Relaxed surfaces of Sr5Ru2O9 (I4/mmm)

Miller indices refer to the conventional cell with roughly a = 3.9 Å, c = 30.6 Å. A slab's termination, or an adsorbate's site, needn't be the most stable one. Unless it was free, the lattice is the bulk crystal's, which may come from another functional.

A (001) slab (18 O, 4 Ru and 10 Sr atoms), relaxed in r2SCAN:
32
Lattice="3.8684 0 0 0 3.8684 0 0 0 43.7062" pbc="T T F"
O 0 0 7.712
Sr 1.934 1.934 7.933
Ru 0 0 9.746
O 1.934 0 9.752
O 0 1.934 9.752
Sr 1.934 1.934 11.665
O 0 0 11.812
Sr 0 0 14.22
O 1.934 1.934 14.214
O 0 0 16.622
Sr 1.934 1.934 16.781
Ru 0 0 18.675
O 1.934 0 18.664
O 0 1.934 18.664
Sr 1.934 1.934 20.532
O 0 0 20.732
O 1.934 1.934 22.974
Sr 0 0 23.174
O 1.934 0 25.042
O 0 1.934 25.042
Ru 1.934 1.934 25.031
Sr 0 0 26.925
O 1.934 1.934 27.084
O 0 0 29.492
Sr 1.934 1.934 29.487
O 1.934 1.934 31.894
Sr 0 0 32.042
O 1.934 0 33.955
O 0 1.934 33.955
Ru 1.934 1.934 33.96
Sr 0 0 35.773
O 1.934 1.934 35.994
